Relaxed structures from a DFT study of W on Hf's site next to a vacancy of Hf in HfO2 (P21/c)

They can include metastable forms and reference structures, such as a clean host or a free molecule. Learned potentials proposed many of the starting structures, and made any amorphous part.

A periodic cell (Hf46O96W, charge -3, net moment 1 μB), relaxed in r2SCAN:
143
Lattice="-4.2421 10.3633 -5.2226 4.2421 10.3633 5.2226 11.0983 -5.1817 -5.2226" pbc="T T T"
Hf 7.746 7.494 -8.815
O 6.014 6.561 -8.092
O 6.578 3.83 -7.868
O 6.659 9.147 -7.719
O 8.476 1.778 -6.979
O 3.346 6.927 -7.006
O 8.449 7.058 -6.992
Hf 5.143 2.877 -6.751
Hf 5.17 7.892 -6.725
Hf -0.02 7.989 -6.747
Hf 7.309 0.216 -6.319
Hf 2.193 5.405 -6.303
Hf 2.231 10.569 -6.305
Hf 7.309 10.589 -6.312
O 9.079 9.596 -6.065
O 9.037 -0.867 -6.041
O 3.888 4.336 -6.046
O -1.182 9.501 -6.039
O 3.94 9.484 -6.031
O 9.231 4.404 -5.923
O 10.86 -3.876 -5.385
O 5.734 1.274 -5.355
O 10.849 1.328 -5.332
O 0.598 6.522 -5.333
O 10.825 6.492 -5.306
O 0.637 11.699 -5.337
O 5.729 11.706 -5.341
O 10.845 11.728 -5.32
O 5.594 6.622 -5.18
O 6.1 3.719 -5.056
O 1.125 9.021 -5.11
O 6.289 9.061 -5.115
O 8.051 0.874 -4.418
O 2.893 6.014 -4.391
O -2.171 11.212 -4.414
O 2.938 11.213 -4.4
O 8.05 11.243 -4.399
W 9.635 4.933 -4.233
Hf 4.726 4.986 -4.186
Hf 4.675 10.123 -4.153
Hf 9.767 -0.238 -4.119
O 8.117 5.98 -4.072
Hf -0.456 10.145 -4.133
Hf 9.773 10.147 -4.131
Hf 9.789 15.349 -4.104
Hf 6.834 2.365 -3.73
Hf 11.984 2.387 -3.706
Hf 1.769 7.539 -3.697
Hf 6.864 7.51 -3.722
Hf 11.959 7.532 -3.702
Hf 1.75 12.737 -3.692
Hf 6.879 12.746 -3.689
Hf 11.953 12.798 -3.673
O 8.597 3.463 -3.451
O -1.599 13.817 -3.462
O 8.55 -1.681 -3.415
O 3.48 3.467 -3.413
O -1.613 8.634 -3.405
O 3.487 8.622 -3.422
O 8.603 8.635 -3.446
O 3.488 13.799 -3.443
O 8.5 13.893 -3.412
O 5.299 1.258 -2.734
O 10.407 1.277 -2.729
O 0.187 6.431 -2.712
O 5.289 6.419 -2.658
O 10.399 6.415 -2.75
O 0.187 11.613 -2.716
O 5.295 11.614 -2.728
O 10.425 11.58 -2.714
O 5.288 16.805 -2.73
O 10.846 3.966 -2.571
O 5.779 -1.244 -2.496
O 0.68 3.923 -2.49
O 5.807 3.925 -2.479
O 0.693 9.108 -2.505
O 5.798 9.104 -2.516
O 10.916 9.085 -2.493
O 0.706 14.304 -2.506
O 5.767 14.298 -2.502
O 2.509 1.734 -1.801
O 7.614 1.74 -1.795
O 12.698 1.785 -1.782
O 2.486 6.92 -1.774
O 12.718 6.906 -1.802
O 2.49 12.097 -1.793
O 7.617 12.103 -1.798
O 2.485 17.28 -1.785
O 7.553 6.985 -1.717
Hf -0.883 2.798 -1.513
Hf 4.229 2.824 -1.533
Hf 9.335 2.81 -1.532
Hf -0.862 7.982 -1.514
Hf 4.233 7.984 -1.524
Hf 9.321 7.978 -1.539
Hf -0.967 13.144 -1.534
Hf 4.215 13.169 -1.528
Hf 1.325 0.225 -1.096
Hf 1.323 5.381 -1.067
Hf 6.431 5.407 -1.083
Hf 11.537 5.401 -1.106
Hf 1.308 10.571 -1.07
Hf 6.454 10.592 -1.109
Hf 1.302 15.76 -1.068
O 3.06 4.336 -0.813
O 8.162 4.335 -0.83
O 13.261 4.324 -0.82
O 3.068 9.521 -0.83
O 8.172 9.516 -0.827
O 3.042 14.688 -0.82
O 4.858 6.527 -0.082
O 9.951 6.507 -0.131
O 4.878 11.7 -0.128
O 0.237 3.832 0.124
O 5.36 3.848 0.115
O 10.462 3.842 0.084
O 0.355 8.999 0.103
O 5.37 9.026 0.101
O 10.469 9.008 0.106
O 0.245 14.205 0.129
O 5.34 14.206 0.112
O 0.269 19.407 0.06
O 2.056 6.039 0.834
O 7.159 6.018 0.845
O 12.25 6.048 0.792
O 2.08 11.237 0.804
O 7.175 11.219 0.812
O 2.047 16.392 0.837
Hf 3.794 4.961 1.108
Hf 8.9 4.967 1.08
Hf 8.908 10.144 1.074
Hf 3.8 10.153 1.07
Hf 3.76 15.325 1.093
Hf 5.996 7.554 1.53
Hf 11.133 7.557 1.53
Hf 6.026 12.754 1.52
O 2.63 8.641 1.79
O 7.726 8.623 1.785
O 2.612 13.801 1.798
O 4.416 6.446 2.519
O 4.444 11.625 2.477
O 4.935 9.117 2.701
Hf 3.348 8.011 3.703
